Relaxed structures: amorphous SiO2/HfO2 with an oxide layer of 75% Ga and 25% Zr

Each slab has the added oxide between SiO2 below and HfO2 above. Learned potentials melted, quenched and relaxed it. DFT then relaxed only its middle, for up to 12 steps.

A slab (Ga6Hf24O109Si24Zr2), relaxed in r2SCAN:
165
Lattice="10.5 0 0 0 10.5 0 0 0 29" pbc="T T F"
O 3.967 4.629 5.283
O 3.258 1.998 5.518
O 1.226 3.705 5.574
O 4.621 7.228 5.616
Si 2.859 3.557 5.878
O 6.643 5.344 5.946
Si 5.016 5.669 6.03
O 9.648 1.973 6.346
O 9.304 4.615 6.326
O 6.356 9.007 6.28
O 3.869 9.921 6.335
O 8.404 7.239 6.384
Si 4.815 8.59 6.55
O 8.76 9.915 6.507
Si 10.417 3.417 6.557
Si 8.084 5.656 6.711
Si 3.644 0.997 6.765
Si 7.81 8.662 6.912
Si 8.967 0.831 7.295
O 5.014 1.647 7.354
O 2.965 3.715 7.489
O 4.716 5.544 7.608
O 2.458 1.23 7.907
O 7.546 1.38 7.853
O 0.539 3.223 8.075
O 4.599 8.04 8.079
O 8.011 5.58 8.339
O 2.336 6.853 8.263
Si 2.073 2.758 8.442
Si 6.07 1.26 8.501
Si 3.93 6.607 8.505
O 7.625 8.585 8.545
O 9.85 0.458 8.59
O 5.637 10.237 8.869
O 10.43 6.488 9.063
O 0.984 8.976 9.155
Si 1.22 7.402 9.348
Si 6.22 8.854 9.315
Si 9.081 5.713 9.592
O 5.939 2.166 9.778
Si 10.496 10.104 9.814
O 2.45 2.97 9.933
O 4.371 6.496 10.026
O 9.431 4.288 10.294
O 9.363 9.403 10.716
O 0.877 0.551 10.78
O 8.332 6.492 10.801
O 6.372 8.508 10.823
O 1.651 7.257 10.873
Ga 8.162 8.274 11.322
Si 6.117 2.26 11.396
O 7.303 3.382 11.541
Ga 3.084 3.173 11.617
Si 8.905 3.519 11.625
Si 4.36 6.078 11.631
O 9.691 2.179 11.884
O 3.291 4.942 11.854
O 6.727 0.89 11.997
Si 0.61 1.41 12.147
O 4.737 2.587 12.065
O 5.846 5.821 12.073
Si 2.021 7.356 12.431
O 3.676 7.338 12.483
O 1.788 2.373 12.572
Ga 7.485 5.849 12.688
O 8.988 4.507 12.969
O 8.195 7.553 13.035
O 1.893 8.873 13.105
O 1.182 6.272 13.21
O 0.294 0.431 13.397
Si 6.563 0.319 13.526
O 5.212 9.936 13.567
O 7.887 9.877 13.704
Si 0.856 9.65 14.161
Si 8.515 8.543 14.35
O 7.355 5.38 14.531
O 10.128 8.647 14.465
Zr 3.913 8.83 14.54
O 6.663 1.472 14.635
Si 8.794 4.596 14.692
Ga 1.024 6.053 15.008
O 4.997 7.164 14.969
O 9.801 5.688 15.212
O 1.805 9.911 15.437
O 2.28 7.405 15.471
O 8.772 3.291 15.619
O 7.917 7.936 15.691
Ga 7.907 1.597 15.937
O 2.056 4.741 15.901
Ga 6.576 6.516 15.873
O 5.364 4.86 16.124
Zr 3.697 5.956 16.155
O 8.993 0.213 16.346
O 4.361 9.473 16.274
Hf 1.932 8.913 17.291
O 0.166 7.803 17.507
O 7.129 2.267 17.566
O 6.306 7.272 17.559
O 0.13 2.547 17.727
O 3.696 2.508 17.673
O 7.295 4.916 17.695
O 0.082 5.048 17.713
O 3.525 7.452 17.685
Hf 9.074 9.294 17.744
Hf 1.787 3.83 17.901
Hf 5.436 3.83 17.94
O 3.608 4.911 17.91
O 7.03 9.849 17.898
Hf 8.969 3.876 18.08
Hf 5.186 9.021 18.1
O 0.536 10.187 18.125
O 3.161 10.03 18.459
Hf 7.09 0.996 19.232
Hf 0.038 1.256 19.241
Hf 3.718 1.28 19.239
Hf 7.101 6.367 19.233
Hf 0.098 6.517 19.179
O 8.893 0.042 19.379
Hf 3.523 6.338 19.392
O 5.337 0.037 19.512
O 1.78 5.139 19.482
O 5.425 5.199 19.469
O 8.786 7.801 19.452
O 1.875 2.297 19.641
O 8.898 5.269 19.568
O 5.45 2.526 19.657
O 8.838 2.548 19.666
O 1.839 7.701 19.697
O 5.262 7.766 19.766
O 0.098 1.378 21.365
O 3.602 1.379 21.369
O 7.099 1.381 21.368
O 0.1 6.628 21.365
O 3.602 6.629 21.368
O 7.095 6.629 21.37
O 0.101 3.904 21.56
O 3.603 3.906 21.561
O 7.096 3.907 21.562
O 0.1 9.156 21.56
O 3.602 9.155 21.561
O 7.098 9.157 21.559
Hf 1.852 2.79 21.848
Hf 8.849 2.79 21.849
Hf 1.85 8.041 21.846
Hf 8.849 8.041 21.849
Hf 5.349 2.788 21.852
Hf 5.35 8.039 21.85
Hf 0.101 0.128 22.949
Hf 0.101 5.375 22.948
Hf 3.602 0.125 22.952
Hf 7.101 0.126 22.952
Hf 3.602 5.375 22.951
Hf 7.099 5.375 22.953
O 1.846 1.421 23.322
O 5.354 1.419 23.328
O 8.852 1.42 23.324
O 1.847 6.67 23.318
O 5.35 6.668 23.326
O 8.852 6.667 23.319
O 1.853 4.228 23.375
O 5.348 4.225 23.383
O 8.849 4.226 23.375
O 1.853 9.48 23.373
O 5.351 9.476 23.379
O 8.849 9.478 23.375

A slab (Ga6Hf24O109Si24Zr2), relaxed in r2SCAN:
165
Lattice="10.5 0 0 0 10.5 0 0 0 29" pbc="T T F"
O 2.502 4.258 5.189
O 5.231 5.897 5.411
O 10.445 3.09 5.608
Si 3.899 4.96 5.839
O 7.493 2.953 6.033
O 7.966 6.501 6.068
Si 1.437 3.488 6.202
O 4.702 3.563 6.167
Si 9.06 3.06 6.548
Si 6.396 6.218 6.555
O 0.376 6.528 6.581
O 3.147 6.063 6.811
O 2.119 2.193 6.866
Si 6.14 3.351 6.916
Si 9.309 6.097 6.951
O 9.16 4.525 7.193
O 5.918 7.503 7.411
O 6.425 4.864 7.493
Si 1.668 5.991 7.502
O 9.197 1.808 7.581
O 1.319 4.409 7.562
O 5.834 2.175 7.985
O 5.696 10.062 8.15
O 3.481 0.656 8.231
Si 2.323 1.757 8.419
O 9.209 6.753 8.399
Si 5.029 0.92 8.65
Si 6.169 8.598 8.571
O 7.749 8.847 8.762
O 0.892 1.212 8.94
O 1.892 6.64 8.981
Si 9.854 1.72 9.064
Si 8.853 7.903 9.434
O 2.85 2.796 9.545
O 9.856 3.243 9.675
O 10.387 8.318 9.758
O 8.965 0.781 9.98
O 5.601 8.051 10.012
O 5.228 0.93 10.245
Si 0.935 7.106 10.217
O 0.354 5.659 10.664
Si 10.382 4.117 10.945
O 8.306 7.464 10.93
Si 2.674 2.783 11.175
O 1.111 3.157 11.498
O 1.505 7.955 11.505
Si 9.085 0.522 11.554
O 3.698 3.88 11.735
Si 4.815 0.844 11.804
O 3.237 1.374 11.827
O 8.01 9.875 11.837
O 0.056 10.391 11.821
O 9.098 4.362 11.887
O 3.808 6.429 11.926
Zr 5.502 7.341 11.893
O 6.674 5.681 12.127
Si 8.25 8.373 12.274
Si 0.78 9.077 12.427
O 8.609 1.747 12.458
O 5.86 1.867 12.514
O 4.995 9.85 12.48
Si 7.921 4.936 12.842
Si 3.45 5.092 12.768
O 9.8 8.22 13.018
Si 7.243 2.087 13.321
O 1.933 5.006 13.262
O 7.045 8.043 13.254
O 1.712 9.528 13.586
O 7.406 3.656 13.714
O 8.709 5.967 13.873
O 4.449 5.048 14.066
O 4.528 7.81 14.258
Si 9.659 7.15 14.412
Ga 5.173 9.542 14.355
O 7.178 1.124 14.615
O 4.169 0.623 14.797
Ga 2.323 0.07 14.905
Ga 1.225 5.073 14.902
O 0.591 6.769 14.886
O 1.692 1.716 15.369
O 0.011 3.847 15.531
Zr 4.343 6.311 15.542
O 8.918 8.074 15.483
O 6.163 9.225 15.941
O 9.609 1.389 16.036
Si 0.387 2.35 16.048
Ga 7.236 7.709 15.977
O 2.638 5.194 16.086
O 6.266 6.157 16.147
O 2.6 9.289 16.132
Ga 7.788 1.664 16.249
Ga 4.561 1.655 16.252
O 6.072 2.67 16.525
O 3.662 2.647 17.551
O 4.451 0.293 17.652
O 7.738 0.304 17.657
O 0.766 2.812 17.669
O 8.134 2.95 17.778
Hf 6.361 4.411 17.808
O 4.47 5.265 17.762
O 8.091 5.48 17.791
O 4.383 8.11 17.845
O 7.778 8.222 17.814
O 0.824 0.167 17.876
O 0.814 5.402 17.927
O 0.737 8.209 17.921
Hf 2.605 4.37 17.985
Hf 2.521 9.437 18.032
Hf 6.02 9.513 18.095
Hf 9.623 9.552 18.119
Hf 9.678 4.338 18.27
Hf 4.28 1.674 19.31
Hf 0.888 1.573 19.363
Hf 7.779 1.645 19.353
Hf 4.428 6.816 19.367
Hf 0.904 6.87 19.381
Hf 7.898 6.889 19.382
O 2.659 0.487 19.537
O 9.517 0.524 19.529
O 6.062 3.089 19.533
O 2.685 5.752 19.51
O 6.21 5.757 19.465
O 6.062 0.517 19.572
O 9.619 5.785 19.739
O 9.675 3.048 19.832
O 2.541 3.055 19.77
O 2.602 8.236 19.798
O 6.108 8.298 19.803
O 9.515 8.367 19.783
O 0.843 1.921 21.457
O 4.341 1.921 21.457
O 7.843 1.923 21.456
O 0.845 7.171 21.459
O 4.342 7.171 21.46
O 7.846 7.173 21.459
O 0.849 4.448 21.654
O 4.348 4.448 21.653
O 7.848 4.45 21.651
O 0.847 9.697 21.653
O 4.347 9.697 21.653
O 7.847 9.698 21.651
Hf 2.597 3.333 21.943
Hf 6.098 3.334 21.941
Hf 9.598 3.335 21.941
Hf 2.596 8.584 21.945
Hf 6.097 8.585 21.942
Hf 9.597 8.584 21.943
Hf 0.847 0.67 23.041
Hf 4.348 0.67 23.042
Hf 7.848 0.671 23.04
Hf 0.849 5.92 23.044
Hf 4.349 5.918 23.044
Hf 7.849 5.919 23.043
O 2.594 1.963 23.416
O 6.095 1.964 23.412
O 9.595 1.964 23.413
O 2.594 7.213 23.419
O 6.095 7.214 23.415
O 9.597 7.214 23.417
O 2.6 4.771 23.468
O 6.1 4.773 23.467
O 9.599 4.773 23.467
O 2.598 10.022 23.467
O 6.099 10.023 23.466
O 9.597 10.023 23.467

A slab (Ga6Hf24O109Si24Zr2), relaxed in r2SCAN:
165
Lattice="10.5 0 0 0 10.5 0 0 0 29" pbc="T T F"
O 4.016 4.548 5.484
O 1.372 5.433 5.603
O 9.2 5.596 5.556
O 5.059 8.904 5.565
O 6.581 5.103 5.69
O 3.246 7.139 5.663
O 7.426 7.683 5.729
O 5.934 2.507 5.848
O 7.062 10.428 5.802
O 2.529 9.743 5.942
O 8.515 2.015 5.951
O 0.161 3.307 6.124
Si 2.9 5.617 6.071
Si 7.759 6.128 6.138
Si 5.436 4.038 6.155
Si 3.629 8.592 6.235
Si 6.535 8.962 6.231
O 0.315 0.647 6.254
Si 0.003 4.905 6.277
Si 7.073 1.446 6.381
Si 9.963 1.967 6.654
Si 1.467 10.311 7.027
O 2.956 5.472 7.697
O 7.894 6.068 7.749
O 0.84 8.974 7.745
O 5.168 4.098 7.771
O 10.377 5.223 7.876
O 3.792 8.636 7.871
O 6.391 8.9 7.87
O 7.075 1.338 8
O 2.117 0.875 8.101
O 5.305 6.587 8.23
O 9.82 1.981 8.274
Si 4.356 5.309 8.495
O 4.625 1.343 8.579
Si 5.158 8.145 8.613
Si 9.157 5.873 8.729
O 9.711 7.362 9.217
Si 0.161 8.691 9.219
Si 3.23 0.993 9.251
Si 6.109 1.602 9.254
O 9.952 10.124 9.513
Si 9.775 1.223 9.694
O 8.573 4.928 9.919
O 6.552 3.002 10.013
O 3.99 4.769 9.963
O 3.231 10.084 10.008
O 5.178 8.286 10.209
O 6.203 0.391 10.335
O 2.906 2.073 10.425
O 1.224 8.507 10.459
O 8.487 1.375 10.635
O 0.347 2.064 10.552
Si 7.437 4.157 10.819
O 6.233 5.189 11.238
Si 2.285 9.509 11.175
Si 7.441 0.394 11.397
Si 1.645 1.819 11.421
Si 4.634 5.085 11.402
Si 4.696 8.016 11.741
O 4.104 6.522 11.772
O 8.126 9.493 11.767
O 1.61 0.275 11.935
O 8.119 3.814 12.243
O 3.327 8.81 12.186
O 1.74 2.865 12.641
O 4.173 4.026 12.592
O 6.815 1.128 12.706
O 5.824 8.328 12.818
Zr 7.865 8.3 13.348
Si 2.906 3.504 13.546
Ga 7.967 4.611 13.88
Zr 5.784 2.111 14.001
O 7.069 6.271 13.964
O 9.601 7.421 13.978
O 3.838 6.599 14.31
O 3.724 2.335 14.353
O 2.161 4.46 14.614
O 6.711 3.582 14.738
O 7.773 9.575 14.766
O 2.795 9.922 14.789
O 9.556 4.94 14.857
Ga 3.47 8.317 14.852
Ga 5.61 6.482 15.018
Si 9.697 6.56 15.342
O 5.354 0.769 15.434
O 5.278 8.337 15.707
O 1.498 1.897 15.871
O 9.249 2.365 15.896
Hf 0.427 3.501 15.905
Ga 3.107 5.643 15.889
Ga 6.407 9.849 15.857
Hf 3.191 0.937 15.958
O 0.497 6.605 16.303
O 8.425 6.957 16.3
O 2.878 7.525 16.505
O 4.902 5.79 16.566
O 2.364 4.58 17.232
Hf 8.385 2.516 17.643
O 6.785 9.256 17.591
O 3.466 9.769 17.551
O 6.652 1.34 17.714
O 3.712 1.888 17.745
O 6.766 3.833 17.743
O 10.102 3.79 17.688
Hf 4.728 7.928 17.818
Hf 1.431 7.715 17.923
O 10.166 8.806 17.853
Hf 8.265 7.818 18.064
Ga 5.317 2.552 18.332
O 6.376 6.899 18.541
O 8.815 0.976 18.899
O 3.455 6.852 18.856
O 1.428 0.939 19.108
Hf 2.94 4.929 19.103
O 1.075 6.206 19.091
O 8.685 6.168 19.125
Hf 3.327 0.288 19.274
Hf 6.846 5.099 19.261
Hf 10.396 10.267 19.314
Hf 6.743 10.487 19.284
Hf 10.214 4.808 19.356
O 4.882 4.071 19.539
O 5.014 9.15 19.605
O 8.415 3.688 19.739
O 1.531 8.921 19.691
O 5.133 1.243 19.763
O 1.452 3.764 19.814
O 8.353 9.061 19.775
O 3.21 4.949 21.388
O 10.21 4.949 21.386
O 6.712 4.95 21.387
O 3.209 10.201 21.399
O 6.712 10.2 21.397
O 10.208 10.201 21.402
O 3.21 2.42 21.586
O 6.707 2.421 21.587
O 10.208 2.422 21.588
O 3.21 7.675 21.591
O 6.708 7.674 21.591
O 10.21 7.674 21.592
Hf 1.46 3.535 21.869
Hf 4.959 3.534 21.871
Hf 8.458 3.536 21.869
Hf 1.46 8.789 21.884
Hf 4.96 8.787 21.881
Hf 8.459 8.788 21.882
Hf 6.709 0.95 22.98
Hf 3.209 0.952 22.981
Hf 10.208 0.954 22.983
Hf 3.209 6.197 22.974
Hf 6.708 6.197 22.974
Hf 10.209 6.196 22.974
O 1.459 4.901 23.343
O 4.96 4.901 23.344
O 8.462 4.902 23.344
O 1.459 2.097 23.398
O 4.957 2.095 23.402
O 8.457 2.097 23.399
O 1.459 7.341 23.402
O 4.958 7.341 23.403
O 8.457 7.342 23.402
O 1.46 10.155 23.358
O 4.963 10.153 23.355
O 8.457 10.155 23.358

A slab (Ga6Hf24O109Si24Zr2), relaxed in r2SCAN:
165
Lattice="10.5 0 0 0 10.5 0 0 0 29" pbc="T T F"
O 6.726 3.791 5.284
O 4.233 2.712 5.353
O 1.91 1.123 5.743
O 9.252 4.657 5.78
O 4.84 5.424 5.947
Si 5.255 3.833 5.969
O 0.233 6.815 6.097
O 0.331 9.541 6.119
Si 3.357 1.663 6.27
Si 7.985 3.82 6.311
O 4.16 0.255 6.497
O 8.288 2.269 6.63
O 8.543 8.26 6.572
Si 10.364 5.351 6.735
Si 10.164 8.204 6.732
Si 1.011 0.326 6.844
O 1.026 4.237 6.878
O 6.202 9.382 6.971
O 4.175 7.852 7.103
Si 4.406 6.244 7.313
Si 4.647 9.438 7.351
O 10.489 1.35 7.55
O 2.946 2.609 7.551
O 5.408 3.419 7.565
Si 7.622 9.087 7.625
O 7.623 4.59 7.702
O 3.037 5.492 7.704
Si 8.918 1.454 7.868
Si 2.288 4.052 7.879
O 8.337 10.475 7.962
O 1.908 10.267 8.069
O 9.9 5.67 8.267
O 10.433 8.205 8.346
O 5.475 5.844 8.522
Si 6.268 4.406 8.555
O 4.267 9.809 8.892
O 7.386 8.302 9.01
O 8.599 2.178 9.266
Si 10.288 6.881 9.273
Si 2.695 9.794 9.419
O 2.023 3.978 9.488
O 6.539 3.782 9.993
O 1.027 6.335 10.113
O 2.326 8.584 10.307
O 2.437 0.664 10.362
O 9.245 7.266 10.437
Si 7.736 2.789 10.482
Si 7.969 8.239 10.531
Si 1.847 5.096 10.624
O 8.218 9.758 11.052
O 6.973 1.586 11.266
O 3.218 5.571 11.366
O 8.678 3.562 11.474
Si 1.977 0.597 11.859
O 1.036 4.356 11.866
O 7.285 7.547 11.887
Si 7.538 0.312 12.074
O 0.767 1.567 12.325
O 3.268 1.467 12.621
Ga 9.773 4.349 12.574
O 6.168 10.17 12.738
O 1.615 9.791 12.773
Si 3.312 6.002 12.923
O 8.59 0.785 13.211
O 9.106 5.866 13.171
Si 8.203 7.15 13.208
Ga 4.609 0.426 13.251
O 4.8 6.538 13.341
O 2.247 7.171 13.333
Hf 1.893 3.104 13.352
O 3.989 9.154 13.511
Si 2.39 8.723 13.707
O 3.005 4.668 13.807
O 8.988 8.391 13.889
O 10.453 3.302 13.968
Ga 5.579 8.301 14.084
Hf 10.195 1.135 14.244
O 7.042 6.992 14.429
O 1.77 1.667 14.798
Ga 5.543 5.882 14.951
O 4.661 0.663 15.132
O 5.613 4.166 15.16
O 1.983 9.084 15.222
O 6.677 9.445 15.203
O 9.888 10.166 15.718
O 4.926 7.475 15.8
Si 6.057 0.259 15.932
O 7.058 1.484 15.869
Zr 8.581 8.565 15.882
O 9.734 2.06 16.033
Ga 6.801 3.274 16.122
O 8.348 4.286 16.258
Hf 2.905 1.196 16.354
O 10.123 7.398 16.525
Si 9.692 3.541 16.698
Ga 1.149 8.41 16.709
O 4.024 2.594 17.044
O 0.307 4.662 17.024
O 2.442 7.221 17.326
O 5.66 10.158 17.416
O 1.338 1.728 17.487
O 3.15 10.025 17.479
Zr 4.295 8.235 17.596
O 7.842 7.016 17.697
O 8.291 9.761 17.674
Hf 9.809 0.711 17.755
O 6.47 3.111 17.933
O 0.651 9.671 18.048
Hf 9.736 6.08 18.146
O 9.57 2.898 18.267
O 4.701 6.459 18.407
Hf 4.537 2.982 18.896
Hf 1.344 3.026 19.121
O 2.957 4.354 19.057
Hf 6.591 6.382 19.137
Hf 6.878 10.231 19.095
Hf 2.35 6.447 19.238
O 0.453 7.25 19.166
O 8.329 1.119 19.317
O 8.287 5.071 19.287
Hf 2.163 10.306 19.258
Hf 7.756 3.112 19.401
O 3.051 1.645 19.456
O 3.073 8.389 19.524
O 6.038 8.361 19.565
O 0.484 1.144 19.732
O 5.713 1.342 19.711
O 0.476 4.777 19.709
O 5.741 4.537 19.786
O 1.694 2.99 21.325
O 6.944 2.993 21.324
O 1.691 6.481 21.326
O 6.943 6.483 21.326
O 1.69 9.981 21.322
O 6.939 9.986 21.321
O 4.416 2.983 21.525
O 9.665 2.984 21.519
O 4.414 6.481 21.526
O 9.664 6.483 21.522
O 4.411 9.979 21.519
O 9.663 9.985 21.513
Hf 0.277 1.234 21.805
Hf 5.525 1.231 21.806
Hf 0.28 4.734 21.809
Hf 5.531 4.733 21.812
Hf 0.277 8.233 21.805
Hf 5.526 8.231 21.808
Hf 2.942 2.98 22.912
Hf 8.192 2.982 22.909
Hf 2.94 6.478 22.914
Hf 8.192 6.483 22.911
Hf 2.939 9.977 22.909
Hf 8.191 9.983 22.905
O 1.643 1.235 23.279
O 4.084 1.225 23.332
O 6.895 1.237 23.278
O 9.336 1.231 23.33
O 1.647 4.733 23.287
O 4.09 4.729 23.338
O 6.898 4.736 23.288
O 9.339 4.732 23.332
O 1.643 8.23 23.281
O 4.085 8.23 23.336
O 6.895 8.238 23.279
O 9.336 8.236 23.331

A slab (Ga6Hf24O109Si24Zr2), relaxed in r2SCAN:
165
Lattice="10.5 0 0 0 10.5 0 0 0 29" pbc="T T F"
O 2.177 1.953 5.059
O 4.917 3.121 5.321
O 10.025 1.533 5.477
O 7.594 2.522 5.573
O 1.139 9.95 5.579
O 7.888 10.375 5.706
Si 1.027 1.058 5.837
Si 3.613 2.255 5.832
O 4.228 0.771 6.006
Si 8.544 1.323 6.122
O 7.317 7.693 6.103
Si 6.32 3.353 6.158
O 6.665 4.953 6.165
O 0.892 7.412 6.317
O 9.104 5.886 6.438
O 3.289 8.769 6.457
Si 1.653 8.799 6.626
O 0.946 4.78 6.66
Si 7.544 6.204 6.745
Si 7.343 9.203 6.706
Si 0.102 6.146 6.967
Si 4.272 9.977 6.975
O 3.107 3.1 7.132
O 5.803 9.532 7.098
O 1.308 1.248 7.442
O 6.145 2.661 7.636
Si 2.081 4.221 7.667
O 8.712 1.345 7.766
O 3.034 5.487 8.023
O 8.376 9.32 7.986
O 1.35 9.315 8.167
O 7.179 6.339 8.324
O 3.615 0.023 8.36
O 10.498 6.438 8.547
Si 2.012 0.276 8.554
Si 8.544 0.18 8.89
O 1.36 3.77 9.056
Si 5.997 2.918 9.22
O 5.416 4.421 9.191
O 4.823 6.846 9.34
Si 6.104 5.864 9.427
Si 3.39 6.097 9.446
O 9.863 0.207 9.77
O 7.252 0.211 9.874
O 2.365 7.256 9.861
O 1.887 0.919 10.024
O 5.072 1.837 10.011
O 7.451 3.059 9.965
Si 0.173 6.961 10.153
Si 1.593 4.353 10.562
O 3.129 4.927 10.582
O 9.1 7.219 10.742
O 0.615 5.588 10.926
O 3.991 9.854 10.893
O 6.586 5.821 10.965
O 0.731 8.407 10.967
Si 4.654 0.792 11.207
Ga 10.416 10.019 11.32
Si 7.469 0.285 11.479
Si 1.935 1.573 11.517
Si 7.851 3.065 11.537
Zr 2.988 8.303 11.55
O 1.418 3.1 11.567
O 8.364 1.55 11.903
O 8.521 9.567 11.886
O 8.959 4.082 12.039
O 5.987 0.39 12.1
O 3.482 1.564 12.063
O 4.521 7.166 12.066
Si 8.586 7.881 12.128
Si 5.942 6.493 12.306
O 0.938 0.617 12.381
O 6.463 3.227 12.386
O 7.092 7.589 12.646
O 9.614 7.864 13.347
O 2.46 8.481 13.423
O 5.808 5.441 13.541
Si 6.383 3.952 13.825
Ga 9.541 4.026 13.754
O 0.511 5.025 14.005
O 7.775 3.962 14.654
O 9.969 2.492 14.788
O 2.258 2.718 14.817
O 5.395 3.091 14.832
Ga 0.908 1.317 15.002
O 3.356 0.244 15.051
O 0.63 10.023 15.129
Ga 3.889 1.955 15.19
Ga 1.63 4.421 15.255
Zr 9.419 8.289 15.265
Hf 2.426 8.996 15.252
O 8.326 6.651 15.585
O 7.736 9.379 15.55
O 0.856 7.562 15.703
O 4.509 8.237 15.822
O 2.799 5.48 16.308
Ga 6.12 9.138 16.258
O 7.84 1.771 16.766
Hf 9.586 2.942 16.8
O 0.368 4.573 16.788
O 0.713 1.678 16.865
O 4.568 2.053 16.907
Hf 6.341 3.169 16.851
O 5.795 5.154 17.007
Hf 4.345 6.593 17.093
Hf 0.978 6.431 17.317
Hf 7.759 6.165 17.361
O 8.128 4.239 17.469
O 6.269 7.646 17.489
O 2.612 7.73 17.512
O 9.603 7.415 17.607
O 6.044 10.257 17.852
O 2.634 10.302 18.076
O 9.598 10.264 18.2
Hf 7.881 0.805 18.608
Hf 4.245 0.969 18.607
Hf 0.914 0.829 18.659
O 9.595 2.292 18.794
O 6.197 2.379 18.78
O 2.606 2.197 18.947
O 4.394 6.848 19.235
Hf 9.579 8.47 19.324
O 0.968 6.743 19.374
O 7.838 6.759 19.427
Hf 6.07 8.44 19.361
Hf 2.648 8.518 19.353
O 0.873 9.402 19.696
O 7.781 9.432 19.655
O 4.403 9.51 19.699
O 4.382 4.131 20.34
O 0.877 4.098 20.359
O 7.887 4.087 20.404
O 7.872 1.515 20.568
O 0.791 1.551 20.61
O 4.466 1.579 20.585
Hf 2.629 3.113 20.77
Hf 6.131 3.12 20.785
Hf 9.632 3.101 20.788
O 2.616 7.533 21.188
O 6.118 7.532 21.182
O 9.63 7.529 21.187
Hf 0.888 5.996 21.387
Hf 4.388 5.999 21.385
Hf 7.893 5.997 21.385
O 2.637 5.01 21.884
O 6.138 5.013 21.882
O 9.637 5.006 21.892
O 2.621 10.104 21.865
O 6.127 10.105 21.853
O 9.621 10.1 21.867
Hf 0.867 0.702 22.412
Hf 4.368 0.705 22.402
Hf 7.869 0.704 22.413
O 2.627 2.04 22.567
O 6.125 2.04 22.569
O 9.628 2.036 22.585
Hf 2.624 8.436 22.994
Hf 6.125 8.441 22.988
Hf 9.627 8.432 22.995
O 0.878 7.181 23.132
O 4.377 7.185 23.126
O 7.878 7.187 23.123
O 0.873 9.622 23.713
O 4.38 9.627 23.705
O 7.867 9.625 23.713
